Relaxed point defects in ZnBeGe2N4 (I-4)

Each is one defect in a periodic cell, named by the atoms that it adds and removes. Nearby atoms may have rearranged, and its site needn't be the most stable one. Unless it was free, the lattice is the bulk crystal's, which may come from another functional.

Cr in place of one Ge atom (Be10CrGe19N40Zn10, atomic moments summing to 1.8 μB), loosely relaxed in r2SCAN:
80
Lattice="4.3516 0 8.6477 -8.7032 4.3516 0 -4.3516 -8.7032 0" pbc="T T T"
Zn -8.701 -4.355 0.001
Ge -6.527 -2.181 0.001
Zn -8.7 4.349 0.002
N -5.455 -7.518 1.158
N -7.595 -5.537 1.164
N -3.246 -5.536 1.16
N -9.809 -3.173 1.16
N -5.454 -3.171 1.163
N -1.102 -3.172 1.159
N -7.598 -1.188 1.163
N -3.244 -1.185 1.159
N -5.457 1.18 1.161
N -7.597 3.159 1.157
Be -4.358 -6.526 2.157
Ge -10.883 -4.359 2.157
Ge -6.525 -4.352 2.163
Ge -2.176 -4.353 2.159
Be -8.708 -2.178 2.162
Be -4.35 -2.173 2.161
Ge -6.529 -0.002 2.161
Ge -2.174 0.003 2.158
Be -8.695 2.169 2.153
Be -4.353 2.176 2.161
N -3.369 -7.645 3.157
N -5.343 -5.422 3.162
N -7.708 -3.28 3.158
N -3.351 -3.276 3.162
N -9.704 -1.075 3.164
N -5.345 -1.071 3.159
N -0.984 -1.062 3.156
N -7.71 1.069 3.158
N -3.356 1.074 3.158
N -5.346 3.278 3.159
Zn -2.186 -6.543 4.322
Ge -8.698 -4.355 4.32
Ge -4.347 -4.351 4.323
Zn -6.525 -2.177 4.323
Zn -2.161 -2.165 4.323
Ge -8.703 -0.003 4.323
Ge -4.351 0.001 4.32
Cr -0.003 -0.002 4.324
Zn -6.541 2.189 4.323
Zn -2.16 2.16 4.326
N -7.628 -5.352 5.481
N -3.277 -5.347 5.484
N -9.769 -3.365 5.485
N -5.421 -3.363 5.485
N -1.07 -3.362 5.486
N -7.63 -0.994 5.484
N -3.283 -0.994 5.484
N 1.061 -0.984 5.49
N -5.426 0.995 5.48
N -1.061 0.979 5.494
Ge -4.346 -6.53 6.486
Be -6.527 -4.353 6.484
Be -2.176 -4.351 6.484
Ge -8.701 -2.177 6.48
Ge -4.353 -2.177 6.483
Ge -0.005 -2.174 6.488
Be -6.531 0.004 6.483
Be -2.181 -0.01 6.489
Be 2.178 0.01 6.489
Ge -4.353 2.175 6.481
N -5.531 -5.456 7.483
N -1.178 -5.455 7.479
N -7.521 -3.247 7.484
N -3.172 -3.248 7.485
N 1.182 -3.247 7.484
N -5.533 -1.103 7.482
N -1.186 -1.105 7.488
N 3.172 -1.104 7.483
N -3.171 1.104 7.483
N 1.188 1.107 7.488
Ge -2.171 -6.523 8.646
Zn 0 -4.351 8.646
Ge -6.525 -2.176 8.646
Ge 2.178 -2.178 8.645
Zn -4.347 -0.002 8.646
Zn 0.002 0.001 8.645
Ge -2.172 2.173 8.642

Cr in place of one Ge atom (Be10CrGe19N40Zn10, charge -2, atomic moments summing to 3.3 μB), loosely relaxed in r2SCAN:
80
Lattice="4.3516 0 8.6477 -8.7032 4.3516 0 -4.3516 -8.7032 0" pbc="T T T"
Zn -4.344 -4.351 0.008
Ge -10.893 -2.182 0.009
Ge -6.528 -2.18 0.003
Ge -2.167 -2.168 0.004
Zn -8.71 -0.002 0.004
Zn -0.004 0.001 0.012
N -7.591 -5.546 1.144
N -5.459 1.199 1.134
N -5.439 -7.505 1.188
N -3.248 -5.536 1.18
N -9.815 -3.17 1.17
N -5.46 -3.175 1.164
N -1.11 -3.178 1.166
N -7.597 -1.184 1.164
N -3.246 -1.178 1.158
N -7.616 3.158 1.181
Ge -6.521 0.018 2.135
Be -4.352 2.179 2.141
Be -4.357 -6.528 2.191
Ge -10.903 -4.35 2.166
Ge -6.52 -4.377 2.159
Ge -2.187 -4.347 2.178
Be -8.71 -2.178 2.16
Be -4.352 -2.171 2.151
Be -0.005 -2.171 2.16
Ge -2.169 0.008 2.16
N -7.706 -3.287 3.144
N -3.374 -3.26 3.141
N -5.354 -1.062 3.143
N -0.991 -1.083 3.144
N -7.702 1.073 3.149
N -5.348 3.283 3.148
N -3.365 -7.632 3.188
N -5.34 -5.42 3.186
N -9.697 -1.07 3.161
N -3.364 1.077 3.153
Ge -8.701 -4.354 4.311
Ge -0.001 -4.34 4.316
Zn -6.533 -2.172 4.306
Zn -2.176 -2.174 4.316
Ge -4.347 -0.007 4.313
Zn -6.52 2.175 4.317
Zn -2.219 -6.505 4.38
Ge -4.326 -4.348 4.364
Ge -0.031 -0.002 4.361
Zn -2.135 2.15 4.379
N -7.65 -5.351 5.471
N -3.173 -5.206 5.479
N -9.755 -3.355 5.469
N -5.458 -3.347 5.48
N -1.034 -3.319 5.481
N -7.634 -0.984 5.474
N -3.319 -1.032 5.48
N 1.101 -1.002 5.482
N -1.178 0.854 5.485
N -5.423 0.978 5.478
Cr -4.359 -6.523 6.484
Ge -0.021 -6.504 6.479
Be -6.57 -4.334 6.496
Be -2.167 -4.312 6.471
Ge -4.382 -2.193 6.489
Ge 0.024 -2.156 6.491
Be -6.532 0.001 6.484
Be -2.192 -0.035 6.474
Be 2.212 -0.007 6.497
Ge -4.335 2.152 6.477
N -1.172 -5.422 7.486
N -5.667 -5.339 7.487
N -7.566 -3.211 7.491
N -3.182 -3.229 7.497
N 1.193 -3.246 7.493
N -5.55 -1.105 7.494
N -1.176 -1.12 7.497
N 1.321 1.002 7.489
N -3.181 1.077 7.489
N -5.493 3.214 7.486
Ge -2.168 -6.557 8.609
Zn -4.373 -4.394 8.601
Zn 0.023 0.05 8.59
Ge -2.178 2.214 8.603

Cr in place of one Ge atom (Be10CrGe19N40Zn10, charge -1, atomic moments summing to 2.6 μB), loosely relaxed in r2SCAN:
80
Lattice="4.3516 0 8.6477 -8.7032 4.3516 0 -4.3516 -8.7032 0" pbc="T T T"
Zn -4.348 -4.35 0.004
Ge -10.885 -2.18 0.004
Ge -6.529 -2.18 0.004
Ge -2.173 -2.168 0.001
Zn -8.706 -0.001 0.001
Zn -0.001 0.001 0.005
N -5.459 1.193 1.15
N -5.449 -7.51 1.169
N -7.596 -5.545 1.154
N -3.248 -5.537 1.171
N -9.81 -3.171 1.165
N -5.461 -3.174 1.166
N -1.11 -3.175 1.161
N -7.598 -1.183 1.166
N -3.249 -1.177 1.157
N -7.605 3.163 1.168
Ge -6.526 0.012 2.149
Be -4.356 -6.526 2.177
Ge -6.525 -4.369 2.161
Ge -10.89 -4.35 2.163
Ge -2.183 -4.349 2.169
Be -8.709 -2.179 2.163
Be -4.353 -2.17 2.153
Be -0.004 -2.175 2.154
Ge -2.174 0.006 2.156
Be -4.353 2.181 2.152
N -3.366 -3.26 3.14
N -5.352 -1.064 3.15
N -0.993 -1.08 3.141
N -3.362 -7.635 3.176
N -5.344 -5.419 3.18
N -7.709 -3.285 3.151
N -9.704 -1.071 3.168
N -7.708 1.074 3.153
N -3.355 1.076 3.162
N -5.347 3.282 3.156
Ge -8.703 -4.352 4.32
Ge -4.332 -4.335 4.336
Ge 0 -4.345 4.32
Zn -6.531 -2.173 4.312
Zn -2.174 -2.173 4.317
Ge -4.35 -0.004 4.318
Ge -0.021 -0.013 4.337
Zn -6.522 2.174 4.322
Zn -2.21 -6.506 4.363
Zn -2.144 2.15 4.365
N -7.639 -5.348 5.48
N -3.221 -5.235 5.484
N -9.768 -3.357 5.48
N -5.444 -3.352 5.478
N -1.044 -3.329 5.481
N -7.633 -0.989 5.48
N -3.31 -1.022 5.481
N 1.088 -0.999 5.481
N -1.129 0.886 5.494
N -5.422 0.985 5.484
Cr -4.355 -6.523 6.452
Ge -0.008 -6.518 6.482
Be -6.531 -4.347 6.493
Be -2.168 -4.315 6.479
Ge -4.372 -2.189 6.489
Ge 0.013 -2.16 6.491
Be -6.531 0.002 6.488
Be -2.191 -0.032 6.482
Be 2.173 0.004 6.494
Ge -4.347 2.168 6.484
N -5.573 -5.408 7.482
N -1.173 -5.438 7.482
N -7.536 -3.236 7.486
N -3.176 -3.234 7.493
N 1.187 -3.244 7.49
N -5.543 -1.104 7.49
N -1.184 -1.115 7.494
N 3.182 -1.11 7.483
N -3.179 1.092 7.485
N 1.22 1.067 7.484
Ge -2.177 -6.539 8.621
Zn -4.356 -4.372 8.626
Zn 0.003 0.025 8.617
Ge -2.172 2.196 8.619

Cr in place of one Ge atom (Be10CrGe19N40Zn10, charge +1, atomic moments summing to 0.9 μB), relaxed in r2SCAN:
80
Lattice="4.3516 0 8.6477 -8.7032 4.3516 0 -4.3516 -8.7032 0" pbc="T T T"
N -5.448 -7.518 1.16
N -7.59 -5.539 1.16
N -3.244 -5.54 1.164
N -9.813 -3.179 1.161
N -5.448 -3.165 1.159
N -1.099 -3.162 1.16
N -7.596 -1.186 1.158
N -3.236 -1.178 1.16
N -5.454 1.18 1.158
N -7.599 3.155 1.155
Be -4.37 -6.504 2.146
Ge -10.865 -4.378 2.145
Ge -2.188 0.024 2.149
Be -8.673 2.145 2.138
Ge -2.173 -4.351 2.156
Ge -6.521 -4.347 2.155
Be -8.703 -2.181 2.157
Be -4.349 -2.166 2.159
Ge -6.525 -0.007 2.156
Be -4.349 2.176 2.155
N -3.394 -7.69 3.175
N -5.334 -5.414 3.159
N -7.703 -3.28 3.152
N -3.337 -3.26 3.157
N -9.709 -1.086 3.158
N -5.343 -1.069 3.158
N -0.955 -1.013 3.178
N -7.713 1.066 3.155
N -3.355 1.08 3.165
N -5.342 3.274 3.162
Zn -6.507 -6.532 4.309
Zn -2.174 -6.541 4.328
Ge -8.685 -4.357 4.314
Ge -4.339 -4.338 4.315
Zn -6.523 -2.177 4.32
Zn -2.166 -2.163 4.332
Ge -8.703 -0.014 4.316
Ge -4.36 0.006 4.319
Cr 0.001 0.002 4.318
Zn -6.536 2.182 4.306
N -7.612 -5.358 5.475
N -3.268 -5.343 5.47
N -9.761 -3.368 5.477
N -5.415 -3.361 5.481
N -1.07 -3.362 5.473
N -7.63 -0.993 5.481
N -3.286 -0.988 5.482
N 1.018 -0.954 5.459
N -5.437 1.005 5.479
N -1.013 0.952 5.467
Ge -4.321 -6.511 6.486
Be -6.519 -4.351 6.477
Be -2.172 -4.348 6.481
Ge -8.693 -2.178 6.479
Ge -4.357 -2.175 6.485
Ge -0.02 -2.19 6.49
Be -6.533 0.003 6.482
Be -2.199 -0.027 6.492
Be 2.205 0.032 6.49
Ge -4.349 2.177 6.472
N -5.523 -5.462 7.474
N -1.174 -5.456 7.475
N -7.517 -3.252 7.479
N -3.169 -3.246 7.48
N 1.182 -3.238 7.48
N -5.536 -1.101 7.484
N -1.184 -1.099 7.477
N 3.171 -1.099 7.468
N -3.165 1.104 7.47
N 1.195 1.103 7.477
Ge -2.165 -6.52 8.641
Zn -8.697 -4.354 8.641
Zn -4.343 -4.355 8.645
Zn 0.002 -4.352 8.646
Ge -6.527 -2.18 8.643
Ge -2.174 -2.18 8.646
Ge 2.183 -2.169 8.64
Zn -4.346 -0.001 8.642
Zn 0.004 0.003 8.642
Ge -2.166 2.168 8.634

Cr in place of one Ge atom (Be20CrGe39N80Zn20, charge +2), loosely relaxed in r2SCAN:
160
Lattice="8.7032 4.3516 -8.6477 4.3516 -8.7032 -8.6477 -4.3516 8.7032 -8.6477" pbc="T T T"
N 7.741 3.367 -22.702
Zn 6.51 2.167 -21.595
Cr 8.702 4.351 -21.618
Zn 6.519 6.544 -21.642
N 7.627 0.986 -20.471
N 5.414 3.358 -20.451
N 7.716 5.311 -20.533
N 5.432 7.697 -20.458
Be 6.516 -0.011 -19.454
Ge 4.349 6.524 -19.455
Ge 8.662 2.144 -19.442
Ge 4.335 2.168 -19.45
Be 6.473 4.294 -19.426
N 7.52 -1.106 -18.461
N 5.531 1.107 -18.456
N 9.883 1.118 -18.472
N 7.514 3.252 -18.467
N 5.548 5.449 -18.473
N 5.534 9.805 -18.458
N 3.164 3.246 -18.45
Ge 10.874 -2.17 -17.303
Zn 4.354 -0.005 -17.293
Zn 8.698 -0.003 -17.296
Ge 2.166 2.173 -17.294
Ge 6.522 2.171 -17.286
Zn 4.35 4.351 -17.292
Ge 6.53 6.518 -17.296
Zn 4.352 8.7 -17.297
N 7.598 -3.17 -16.13
N 11.955 -3.162 -16.122
N 1.099 -1.191 -16.123
N 5.457 -1.184 -16.129
N 9.809 -1.181 -16.134
N 3.232 1.179 -16.118
N 7.602 1.184 -16.134
N 1.097 3.155 -16.117
N 5.455 3.168 -16.131
N 3.244 5.529 -16.135
N 7.597 5.528 -16.134
N 5.457 7.514 -16.14
N 3.254 9.898 -16.117
Be -0.061 2.235 -15.166
Be 4.412 10.821 -15.167
Ge 10.848 -4.31 -15.146
Be 4.362 -2.187 -15.136
Be 8.692 -2.165 -15.136
Ge 2.206 -0.042 -15.146
Ge 6.53 0.001 -15.133
Be 4.352 2.176 -15.128
Be 8.704 2.18 -15.131
Ge 6.528 4.348 -15.127
Ge 2.172 4.354 -15.134
Be 4.35 6.519 -15.136
Ge 2.179 8.699 -15.134
Ge 6.535 8.686 -15.14
N 5.343 -3.283 -14.133
N 9.689 -3.276 -14.118
N 3.365 -1.077 -14.118
N 7.711 -1.069 -14.134
N 0.962 0.982 -14.052
N 5.346 1.072 -14.136
N 9.697 1.074 -14.131
N -0.994 3.289 -14.139
N 3.345 3.27 -14.132
N 7.712 3.279 -14.135
N 0.993 5.425 -14.138
N 5.339 5.416 -14.137
N 3.358 7.628 -14.138
N 1.006 9.784 -14.132
N 5.345 9.765 -14.138
Ge 4.349 -4.354 -12.971
Ge 8.686 -4.357 -12.966
Zn 2.185 -2.194 -12.995
Zn 6.527 -2.177 -12.973
Ge 4.369 0.004 -12.966
Ge 8.705 0.001 -12.971
Zn 6.536 2.173 -12.972
Ge 4.353 4.348 -12.971
Ge -0.004 4.368 -12.976
Zn 2.176 6.527 -12.969
Zn 6.525 6.518 -12.971
Ge -0.002 8.705 -12.971
Ge 4.356 8.685 -12.976
Zn 2.194 2.184 -12.947
N 0.985 -0.962 -11.887
N 5.417 -5.34 -11.805
N 7.629 -3.359 -11.804
N 3.271 -3.347 -11.81
N 5.426 -0.994 -11.804
N 3.289 0.993 -11.804
N 7.637 0.987 -11.805
N 1.076 3.364 -11.823
N 5.426 3.356 -11.81
N -1.072 5.345 -11.806
N 3.283 5.342 -11.809
N 7.632 5.341 -11.808
N 1.069 7.711 -11.809
N 5.424 7.708 -11.807
N -1.074 9.697 -11.81
Ge 4.348 -6.529 -10.815
Be 2.176 -4.354 -10.815
Be 6.52 -4.351 -10.806
Ge 4.354 -2.174 -10.807
Be 6.534 -0.002 -10.806
Be 2.232 0.058 -10.778
Ge 0.041 2.206 -10.795
Ge 4.367 2.182 -10.802
Ge 8.706 2.176 -10.814
Be -2.176 4.352 -10.815
Be 2.187 4.362 -10.806
Be 6.532 4.35 -10.811
Ge -0.001 6.529 -10.809
Ge 4.352 6.523 -10.81
Be -2.181 8.703 -10.811
N 5.529 -7.598 -9.808
N 3.169 -5.456 -9.811
N 5.53 -3.245 -9.807
N 3.155 -1.098 -9.825
N 7.525 -1.108 -9.807
N 1.19 1.098 -9.82
N 5.539 1.104 -9.802
N -1.18 3.233 -9.824
N 3.172 3.244 -9.808
N 7.525 3.245 -9.808
N 1.183 5.456 -9.813
N 5.536 5.452 -9.808
N -1.184 7.602 -9.808
Ge -2.171 6.52 -8.656
Zn 4.351 -4.35 -8.65
Ge 2.173 -2.168 -8.648
Ge 6.527 -2.176 -8.647
Zn 0 -0.001 -8.641
Zn 4.353 -0.001 -8.645
Ge 2.182 2.18 -8.638
Ge 6.537 2.178 -8.646
Zn 0.005 4.354 -8.649
Zn 4.349 4.355 -8.645
Ge 2.176 6.527 -8.647
N 3.247 -3.164 -7.492
N 1.106 -1.179 -7.486
N 5.459 -1.179 -7.487
N 3.249 1.182 -7.484
N 1.101 3.166 -7.486
N 5.471 3.171 -7.47
N -1.107 5.531 -7.486
Ge 2.168 -4.336 -6.493
Be 4.353 -2.169 -6.488
Ge 2.175 0.002 -6.479
Be -0.001 2.171 -6.483
Be 4.351 2.175 -6.48
Ge 2.173 4.35 -6.485
N 3.364 -1.066 -5.489
N 0.991 1.071 -5.486
N -0.994 3.276 -5.484
N 3.357 3.278 -5.488
Zn 2.178 -2.168 -4.323
Ge 0 -0.001 -4.324
Zn 2.168 2.177 -4.324
N 1.071 -0.992 -3.16
Zn -0.001 -0.001 -0.005

Mo in place of one Ge atom (Be10Ge19MoN40Zn10, charge +2), loosely relaxed in r2SCAN:
80
Lattice="4.3516 0 8.6477 -8.7032 4.3516 0 -4.3516 -8.7032 0" pbc="T T T"
Zn -4.354 -4.354 0.008
Zn -8.686 -4.349 0.001
Ge -6.535 -2.182 0.007
N -3.256 -1.188 1.149
N -5.452 -7.52 1.166
N -7.596 -5.541 1.165
N -3.243 -5.538 1.164
N -9.805 -3.168 1.154
N -5.455 -3.169 1.161
N -1.102 -3.168 1.159
N -7.6 -1.186 1.162
N -5.454 1.18 1.161
N -7.599 3.158 1.162
Be -4.392 -6.461 2.112
Ge -10.82 -4.391 2.111
Ge -2.237 0.032 2.111
Be -8.664 2.109 2.106
Ge -2.176 -4.351 2.161
Ge -6.533 -4.341 2.156
Be -8.698 -2.174 2.163
Be -4.363 -2.175 2.161
Ge -6.521 -0.013 2.155
Be -4.351 2.174 2.153
N -7.712 1.066 3.15
N -3.331 -7.665 3.165
N -5.338 -5.416 3.152
N -7.71 -3.278 3.159
N -3.352 -3.271 3.154
N -9.704 -1.079 3.157
N -5.344 -1.073 3.161
N -1.025 -1.051 3.158
N -3.361 1.074 3.168
N -5.339 3.275 3.169
Zn -6.549 -6.49 4.292
Ge -8.69 -4.349 4.324
Ge -4.352 -4.339 4.317
Zn -6.525 -2.177 4.323
Ge -8.696 -0.014 4.316
Ge -4.362 -0.005 4.326
Mo -0.004 -0.005 4.326
Zn -6.499 2.136 4.292
Zn -2.138 -6.506 4.354
Zn -2.213 -2.205 4.356
N -7.624 -5.351 5.487
N -3.276 -5.341 5.475
N -9.765 -3.367 5.492
N -5.423 -3.365 5.484
N -1.069 -3.368 5.476
N -7.629 -0.993 5.483
N -3.287 -0.991 5.493
N 1.053 -1.02 5.485
N -5.428 0.994 5.49
N -1.051 1.017 5.491
Ge -4.317 -6.466 6.532
Be -6.531 -4.341 6.483
Be -2.174 -4.349 6.49
Ge -8.691 -2.17 6.488
Ge -4.364 -2.184 6.49
Ge -0.033 -2.238 6.534
Be -6.527 -0.009 6.484
Be -2.242 -0.04 6.535
Be 2.241 0.041 6.535
Ge -4.352 2.176 6.48
N -1.178 -5.452 7.48
N -5.537 -5.446 7.492
N 1.191 -3.255 7.493
N -7.523 -3.249 7.486
N -3.168 -3.248 7.482
N -5.535 -1.104 7.484
N -1.187 -1.106 7.478
N 3.173 -1.101 7.483
N -3.172 1.104 7.483
N 1.189 1.106 7.482
Ge -2.167 -6.513 8.646
Zn -8.694 -4.351 8.647
Ge -6.53 -2.175 8.639
Ge 2.184 -2.174 8.645
Zn -4.352 -0.011 8.646
Zn -0.009 0.005 8.637
Ge -2.17 2.162 8.642

Mo in place of one Ge atom (Be10Ge19MoN40Zn10, atomic moments summing to 1.8 μB), loosely relaxed in r2SCAN:
80
Lattice="4.3516 0 8.6477 -8.7032 4.3516 0 -4.3516 -8.7032 0" pbc="T T T"
Ge -6.487 -6.529 0.024
Zn -8.707 -4.346 0.013
Zn -4.346 -4.346 0.003
Ge -10.887 -2.17 0.004
Zn -4.352 0.004 0.002
Zn -0.001 -0.001 0.006
Ge -6.564 2.183 0.021
N -5.433 -7.521 1.193
N -7.594 -5.539 1.16
N -3.251 -5.535 1.171
N -9.818 -3.164 1.169
N -5.459 -3.167 1.158
N -1.103 -3.176 1.155
N -7.6 -1.185 1.161
N -3.243 -1.181 1.151
N -5.463 1.188 1.156
N -7.622 3.17 1.19
Be -4.354 -2.167 2.149
Be -4.348 -6.524 2.178
Ge -10.887 -4.349 2.17
Ge -6.528 -4.348 2.159
Ge -2.177 -4.347 2.156
Be -8.707 -2.171 2.161
Be -0.01 -2.185 2.16
Ge -6.532 0.001 2.156
Ge -2.176 -0.006 2.159
Be -4.357 2.178 2.155
N -3.358 -3.256 3.131
N -1.001 -1.096 3.141
N -3.361 -7.63 3.174
N -5.347 -5.414 3.167
N -7.711 -3.277 3.154
N -9.699 -1.064 3.159
N -5.351 -1.071 3.152
N -7.706 1.073 3.157
N -3.362 1.068 3.152
N -5.346 3.282 3.158
Zn -2.171 -6.524 4.322
Ge -8.702 -4.35 4.318
Ge -4.349 -4.312 4.299
Zn -6.534 -2.171 4.319
Zn -2.178 -2.177 4.321
Ge -8.701 0.007 4.32
Ge -4.354 -0.008 4.316
Ge -0.004 -0.038 4.3
Zn -6.52 2.173 4.322
Zn -2.181 2.173 4.314
N -3.222 -5.26 5.437
N -1.135 0.909 5.435
N -7.636 -5.346 5.481
N -9.769 -3.36 5.483
N -5.438 -3.361 5.482
N -1.055 -3.341 5.483
N -7.635 -0.989 5.483
N -3.3 -1.013 5.48
N 1.084 -0.992 5.484
N -5.42 0.985 5.482
Mo -4.356 -6.526 6.487
Ge -0.01 -6.514 6.483
Be -6.567 -4.326 6.49
Be -2.155 -4.315 6.483
Ge -4.368 -2.184 6.485
Ge 0.01 -2.166 6.486
Be -6.531 0.002 6.484
Be -2.205 -0.032 6.478
Be 2.211 -0.021 6.488
Ge -4.344 2.163 6.48
N -5.621 -5.386 7.535
N -1.183 -5.44 7.485
N -7.545 -3.227 7.492
N -3.176 -3.242 7.487
N 1.184 -3.244 7.485
N -5.541 -1.106 7.484
N -1.182 -1.104 7.483
N 3.191 -1.119 7.485
N 1.269 1.05 7.532
N -3.169 1.094 7.484
Ge -2.177 -2.174 8.645
Ge 2.183 -2.178 8.644
Zn -4.353 -0.006 8.644

Mo in place of one Ge atom (Be10Ge19MoN40Zn10, charge -2), loosely relaxed in r2SCAN:
80
Lattice="4.3516 0 8.6477 -8.7032 4.3516 0 -4.3516 -8.7032 0" pbc="T T T"
Zn -8.722 -4.361 0.022
Zn -13.008 -4.328 0.03
Ge -6.585 -2.198 0.039
Ge -10.861 -2.149 0.008
Zn -8.717 -0.002 0.001
Ge -6.532 2.174 0.007
N -5.449 -7.511 1.147
N -3.261 -5.485 1.109
N -1.145 -3.174 1.106
N -3.257 -1.178 1.15
N -7.581 -5.536 1.154
N -9.797 -3.154 1.156
N -5.472 -3.174 1.173
N -7.643 -1.187 1.2
N -5.451 1.173 1.159
N -7.587 3.155 1.167
Be -4.332 -6.532 2.148
Ge -2.193 -4.342 2.141
Be -4.357 -2.172 2.148
Be -0.031 -2.186 2.115
Be -4.326 2.183 2.142
Ge -6.525 -4.36 2.173
Ge -10.92 -4.308 2.178
Be -8.732 -2.165 2.174
Ge -6.538 -0.005 2.154
Ge -2.123 -0.025 2.155
N -3.392 -7.575 3.07
N -3.385 -3.283 3.148
N -0.983 -1.151 3.086
N -9.72 -1.068 3.147
N -7.73 1.07 3.149
N -5.292 3.303 3.09
N -5.354 -5.431 3.164
N -7.7 -3.27 3.159
N -5.342 -1.063 3.156
N -3.319 1.059 3.154
Zn -6.454 2.119 4.236
Zn -2.24 -6.583 4.303
Ge -4.351 -4.37 4.322
Ge -8.7 -4.342 4.318
Ge -0.055 -4.344 4.326
Zn -6.524 -2.165 4.321
Zn -2.158 -2.183 4.302
Ge -4.319 -0.006 4.316
Zn -2.104 2.112 4.356
Mo 0.163 -0.33 4.586
N 1.72 -0.692 5.283
N -3.322 -5.386 5.491
N -7.619 -5.349 5.473
N -1.232 -3.517 5.485
N -5.428 -3.366 5.48
N -9.65 -3.237 5.482
N -3.284 -1.015 5.488
N -7.595 -0.93 5.462
N -5.388 1 5.47
N -1.112 0.941 5.61
Ge -0.211 -2.094 6.314
Be -6.55 0.079 6.45
Ge -4.385 -6.562 6.481
Be -6.525 -4.351 6.488
Be -2.229 -4.42 6.478
Ge -4.362 -2.182 6.484
Ge -8.632 -2.096 6.495
Be 2.369 0.139 6.521
Ge -4.348 2.199 6.487
Be -2.203 -0.006 6.552
N 1.123 -3.156 7.381
N -5.54 -5.452 7.503
N -1.177 -5.449 7.492
N -3.207 -3.268 7.497
N -7.493 -3.221 7.489
N -5.541 -1.084 7.461
N 3.224 -1.067 7.521
N -3.206 1.116 7.509
N 1.202 1.108 7.489
N -1.3 -1.108 7.58
Ge -2.16 -6.528 8.646
Zn 0.003 -4.275 8.589
Ge 2.132 -2.153 8.587
Zn -0.012 -0.029 8.614

Mo in place of one Ge atom (Be10Ge19MoN40Zn10, charge -1, atomic moments summing to 2.6 μB), loosely relaxed in r2SCAN:
80
Lattice="4.3516 0 8.6477 -8.7032 4.3516 0 -4.3516 -8.7032 0" pbc="T T T"
Zn -4.352 -4.352 0.002
Zn -8.704 -4.347 0.004
Ge -10.892 -2.173 0.006
Ge -6.532 -2.177 0.005
Zn 0.001 -0.003 0.009
N -5.46 1.201 1.148
N -5.431 -7.517 1.193
N -7.593 -5.552 1.15
N -3.255 -5.536 1.175
N -9.818 -3.157 1.175
N -5.465 -3.175 1.161
N -1.103 -3.181 1.155
N -7.601 -1.181 1.164
N -3.242 -1.185 1.158
N -7.612 3.162 1.181
Be -4.354 -2.168 2.144
Ge -6.528 0.014 2.144
Be -4.351 -6.529 2.186
Ge -6.529 -4.367 2.157
Ge -10.891 -4.348 2.167
Ge -2.186 -4.344 2.16
Be -8.714 -2.17 2.164
Ge -2.167 -0.006 2.16
Be -8.706 2.168 2.15
Be -4.352 2.176 2.152
N -7.713 -3.282 3.145
N -3.368 -3.247 3.122
N -5.354 -1.063 3.142
N -0.991 -1.101 3.131
N -3.362 -7.634 3.18
N -5.347 -5.415 3.177
N -9.707 -1.063 3.165
N -7.707 1.073 3.152
N -3.355 1.07 3.156
N -5.345 3.28 3.152
Ge -8.703 -4.351 4.314
Ge -4.355 -4.299 4.316
Ge -0.005 -4.338 4.318
Zn -6.545 -2.16 4.304
Zn -2.177 -2.175 4.315
Ge -4.346 -0.011 4.312
Ge -0.006 -0.044 4.323
Zn -6.511 2.165 4.316
Zn -2.209 -6.504 4.352
Zn -2.145 2.15 4.355
N -3.215 -5.178 5.439
N -7.637 -5.346 5.473
N -9.771 -3.358 5.474
N -5.462 -3.333 5.475
N -1.048 -3.328 5.483
N -7.642 -0.982 5.479
N -3.308 -1.025 5.48
N 1.102 -1.016 5.48
N -1.142 0.837 5.456
N -5.415 0.976 5.48
Mo -4.33 -6.525 6.521
Ge -0.027 -6.505 6.478
Be -6.574 -4.303 6.488
Be -2.172 -4.287 6.479
Ge -4.38 -2.184 6.485
Ge 0.018 -2.165 6.49
Be -6.532 0.002 6.484
Be -2.19 -0.049 6.48
Be 2.219 -0.044 6.493
Ge -4.328 2.153 6.474
N -1.197 -5.434 7.484
N -5.648 -5.294 7.524
N -7.567 -3.208 7.491
N -3.183 -3.225 7.494
N 1.188 -3.249 7.49
N -5.547 -1.102 7.49
N -1.18 -1.123 7.494
N 1.31 0.947 7.54
N -3.157 1.088 7.483
N -5.488 3.211 7.485
Ge -2.154 -6.56 8.645
Ge 2.186 -2.174 8.646
Zn -4.349 0 8.641
Zn -0.008 0.003 8.642
Ge -2.181 2.213 8.626
